Relaxed surfaces of AgTaS3 (Cmcm)

Miller indices refer to the conventional cell with roughly a = 3.4 Å, b = 14.1 Å, c = 7.7 Å. A slab's termination, or an adsorbate's site, needn't be the most stable one. Unless it was free, the lattice is the bulk crystal's, which may come from another functional.

A (021) slab (12 Ag, 36 S and 12 Ta atoms), relaxed in r2SCAN+rVV10:
60
Lattice="6.7409 0 0 1.6852 10.4624 0 0 0 30.5088" pbc="T T F"
S 3.37 4.226 7.38
S 6.729 4.332 7.353
S 1.662 1.071 7.696
S 5.063 1.073 7.703
Ta 3.357 2.452 8.715
Ta 6.734 2.539 8.671
Ag 1.687 9.938 8.886
Ag 1.692 5.208 9.149
Ag 5.057 5.23 9.172
S 1.677 7.556 9.824
S 5.043 7.555 9.845
S 1.665 2.989 10.431
S 5.057 3.001 10.417
S 5.019 10.315 11.131
Ta 3.368 8.485 11.428
Ta 6.703 8.485 11.426
S 8.39 10.345 11.374
S 3.367 5.977 12.234
S 6.735 5.98 12.231
Ag 2.284 1.751 12.558
Ag 5.347 1.875 12.585
S 1.67 8.17 13.249
S 5.045 8.211 13.256
S 3.373 3.847 14.076
S 6.742 3.847 14.065
Ta 1.682 5.714 14.109
Ta 5.06 5.727 14.101
S 1.695 1.354 14.946
S 5.062 1.341 14.965
Ag 3.33 9.383 15.253
Ag 6.781 9.369 15.256
S 3.364 6.948 15.544
S 6.731 6.936 15.563
Ta 3.366 2.563 16.408
Ta 6.744 2.576 16.4
S 1.684 4.443 16.443
S 5.053 4.443 16.433
S 3.381 0.079 17.253
S 6.756 0.119 17.26
Ag 3.079 6.415 17.924
Ag 6.142 6.539 17.951
S 1.691 2.31 18.278
S 5.059 2.313 18.275
S 1.722 8.407 19.135
Ta 3.408 10.268 19.082
Ta 6.743 10.267 19.081
S 5.092 8.437 19.378
S 3.369 5.289 20.092
S 6.761 5.301 20.078
S 3.383 0.735 20.664
S 6.749 0.734 20.685
Ag 3.369 3.06 21.336
Ag 6.734 3.082 21.359
Ag 1.683 8.815 21.623
Ta 1.692 5.751 21.837
Ta 5.069 5.837 21.793
S 3.363 7.217 22.806
S 6.764 7.218 22.813
S 5.056 4.064 23.129
S 1.697 3.958 23.156

A (021) slab (6 Ag, 18 S and 6 Ta atoms), relaxed in r2SCAN+rVV10 with the first 13 atoms held:
30
Lattice="3.3704 0 0 1.6852 10.4624 0 0 0 31.3952" pbc="T T F"
S 3.37 0.124 12.653
Ag 3.37 6.489 13.096
S 1.685 2.392 13.539
S 1.685 8.51 14.524
Ta 3.37 10.393 14.526
S 3.37 6.013 15.471
Ag 3.37 3.602 15.698
S 3.37 1.19 15.924
Ta 1.685 7.273 16.87
S 3.37 9.156 16.872
S 1.685 4.812 17.856
Ag 3.37 0.715 18.299
S 3.37 7.08 18.742
S 3.37 6.356 7.753
S 3.37 3.844 9.311
Ta 1.685 5.699 9.373
S 1.685 1.382 10.236
Ag 3.37 9.439 10.539
S 3.37 7.051 10.74
Ta 3.37 2.586 11.642
S 1.685 4.48 11.7
S 1.685 2.749 19.726
Ta 3.37 4.641 19.735
S 3.37 0.184 20.669
Ag 1.685 8.281 20.737
S 1.685 5.892 21.163
Ta 1.685 1.448 22.042
S 3.37 3.344 22.068
Ag 1.685 4.783 23.471
S 3.37 0.868 23.71

A (001) slab (8 Ag, 24 S and 8 Ta atoms), relaxed in r2SCAN+rVV10:
40
Lattice="6.7409 0 0 1.6852 7.0035 0 0 0 30.4452" pbc="T T F"
S 1.662 2.848 7.858
S 5.049 2.757 7.896
Ag 6.842 0.936 8.578
S 1.699 5.583 9.242
S 5.038 5.572 9.246
Ta 3.396 3.714 9.436
Ta 6.713 3.755 9.432
S 1.684 2.486 10.811
S 5.06 2.456 10.831
Ag 3.359 0.09 11.163
Ag 1.684 6.952 11.326
S 3.38 4.637 11.901
S 6.733 4.65 11.908
S 3.368 1.446 13.239
S 6.742 1.45 13.268
Ta 1.688 3.347 13.283
Ta 5.054 3.349 13.288
S 3.366 4.598 14.692
S 6.746 4.595 14.694
Ag 5.054 6.986 15.192
Ag 6.742 0.018 15.253
S 1.69 2.406 15.753
S 5.05 2.408 15.751
Ta 3.368 3.656 17.163
Ta 6.742 3.654 17.157
S 1.688 5.557 17.206
S 5.054 5.554 17.177
S 1.676 2.366 18.544
S 5.063 2.353 18.538
Ag 3.372 0.052 19.119
Ag 1.697 6.913 19.282
S 3.372 4.517 19.634
S 6.737 4.547 19.615
Ta 5.083 3.249 21.013
Ta 1.66 3.289 21.009
S 3.357 1.421 21.203
S 6.758 1.432 21.199
Ag 4.955 6.068 21.867
S 6.747 4.246 22.55
S 3.394 4.155 22.587

A (011) slab (8 Ag, 24 S and 8 Ta atoms), relaxed in r2SCAN+rVV10:
40
Lattice="3.3704 0 0 0 16.019 0 0 0 28.5943" pbc="T T F"
S 0 8.422 7.547
S 0 1.671 8.211
S 0 14.581 8.169
Ta 1.685 0.077 9.198
Ag 0 12.336 9.15
Ta 1.685 8.382 9.293
Ag 1.685 3.129 9.62
S 0 6.607 9.873
S 0 10.127 10.108
S 1.685 14.112 10.878
S 0 0.532 11.018
S 1.685 4.572 11.581
S 1.685 8.009 11.908
Ta 0 6.221 12.482
Ag 0 10.445 12.506
Ta 0 14.545 12.713
Ag 1.685 2.423 12.791
S 1.685 12.757 13.288
S 1.685 0.158 13.662
S 0 4.215 14.256
S 1.685 6.613 14.338
S 0 10.671 14.932
S 0 14.09 15.306
Ag 0 8.406 15.804
Ta 1.685 12.303 15.881
Ag 1.685 0.384 16.089
Ta 1.685 4.608 16.113
S 0 2.819 16.687
S 0 6.257 17.014
S 1.685 10.296 17.576
S 0 12.736 17.716
S 1.685 0.702 18.486
S 1.685 4.221 18.721
Ag 0 7.7 18.975
Ta 0 2.447 19.301
Ta 0 10.752 19.396
Ag 1.685 14.511 19.444
S 1.685 9.157 20.383
S 1.685 12.267 20.425
S 1.685 2.407 21.048

A (023) slab (10 Ag, 30 S and 10 Ta atoms), relaxed in r2SCAN+rVV10 with the first 19 atoms held:
50
Lattice="3.3704 0 0 1.6852 22.402 0 0 0 27.7004" pbc="T T F"
Ta 3.37 0.076 12.088
S 3.37 15.904 12.31
S 1.685 8.366 12.501
S 3.37 12.47 12.529
Ag 1.685 18.357 12.635
S 1.685 1.841 12.741
S 3.37 5.946 12.77
S 3.37 20.81 12.961
Ta 1.685 14.236 13.183
Ag 3.37 10.44 13.85
Ta 1.685 6.644 14.518
S 3.37 0.07 14.74
S 3.37 14.934 14.931
S 1.685 19.039 14.959
Ag 1.685 2.523 15.065
S 3.37 8.41 15.171
S 1.685 12.514 15.199
S 3.37 4.976 15.391
Ta 3.37 20.804 15.612
S 3.37 2.304 7.167
S 1.685 21.694 7.597
S 1.685 15.666 7.965
Ta 1.685 0.997 8.336
Ag 1.685 19.699 8.949
S 1.685 9.111 9.584
Ta 3.37 15.882 9.693
S 1.685 6.007 9.994
S 3.37 1.778 10.083
S 1.685 17.701 10.284
S 3.37 21.744 10.364
S 1.685 14.203 10.535
Ta 3.37 7.64 10.775
Ag 3.37 10.76 10.754
Ag 1.685 3.819 11.145
Ag 1.685 16.905 16.204
Ta 3.37 13.199 16.917
Ag 3.37 10.073 16.971
S 1.685 6.671 17.177
S 1.685 3.16 17.42
S 1.685 21.548 17.356
S 3.37 19.131 17.618
S 1.685 14.859 17.763
Ta 3.37 4.993 18.009
S 1.685 11.768 18.125
Ag 1.685 1.162 18.759
Ag 1.685 16.928 19.104
Ta 1.685 19.883 19.348
S 1.685 5.19 19.744
S 3.37 21.527 20.134
S 3.37 18.41 20.522
